Relaxed surfaces of Sc5AsSe5 (C2/m)

Miller indices refer to the conventional cell with roughly a = 12.2 Å, b = 5.5 Å, c = 7.7 Å, beta = 108.4°. A slab's termination, or an adsorbate's site, needn't be the most stable one. Unless it was free, the lattice is the bulk crystal's, which may come from another functional.

A (010) slab (4 As, 20 Sc and 20 Se atoms), relaxed in r2SCAN:
44
Lattice="7.6679 0 0 3.8345 11.5558 0 0 0 23.0678" pbc="T T F"
Se 5.751 5.778 7.091
Se 1.863 2.002 7.348
Se 5.799 2.003 7.347
Se 5.703 9.553 7.347
Se 9.639 9.554 7.348
As 1.917 5.778 7.35
Sc 0 0 7.632
Sc 3.811 3.876 7.634
Sc 7.691 7.68 7.634
Sc 7.673 3.926 7.654
Sc 3.829 7.629 7.654
Se 3.834 0 10.096
Sc 1.929 1.846 10.096
Sc 5.738 1.867 10.111
Sc 5.764 9.688 10.111
Sc 9.573 9.709 10.096
As 0 0 10.202
Se 3.849 3.848 10.212
Se 7.66 3.843 10.24
Sc 1.917 5.778 10.187
Se 3.842 7.713 10.24
Se 7.653 7.708 10.212
Se 1.925 1.935 12.828
Se 9.578 9.621 12.828
Sc 0 0 12.881
Se 5.736 1.93 12.856
As 1.917 5.778 12.866
Se 5.766 9.626 12.856
Sc 3.847 3.911 12.957
Sc 7.656 3.932 12.972
Se 5.751 5.778 12.971
Sc 3.847 7.624 12.972
Sc 7.656 7.645 12.957
Sc 1.912 1.851 15.414
Sc 5.774 1.902 15.434
Sc 1.917 5.778 15.436
Sc 5.729 9.654 15.434
Sc 9.591 9.704 15.414
As 0 0 15.718
Se 3.786 3.775 15.721
Se 7.722 3.776 15.719
Se 3.78 7.78 15.719
Se 7.717 7.781 15.721
Se 3.834 0 15.976

A (20-1) slab (2 As, 10 Sc and 10 Se atoms), relaxed in r2SCAN with the first 11 atoms held:
22
Lattice="5.4452 0 0 2.7226 8.1519 0 0 0 23.1431" pbc="T T F"
Sc 2.723 0.05 10.161
Se 2.723 2.705 10.209
Se 5.445 5.449 10.193
Se 2.723 8.112 10.226
Sc 2.723 5.359 10.258
Sc 2.723 2.725 12.885
Se 5.445 2.678 12.944
As 2.723 5.409 12.927
Sc 5.445 5.409 12.927
Se 5.445 8.14 12.91
Sc 2.723 8.094 12.969
Se 5.445 2.747 7.086
Se 2.723 5.421 7.376
As 5.445 8.14 7.351
Sc 5.445 0.047 7.629
Sc 5.445 5.469 7.629
Sc 2.723 2.649 7.655
Sc 5.445 2.563 15.534
Sc 2.723 5.488 15.484
Se 2.723 2.785 15.702
Se 5.445 5.269 15.72
Se 2.723 8.125 15.66
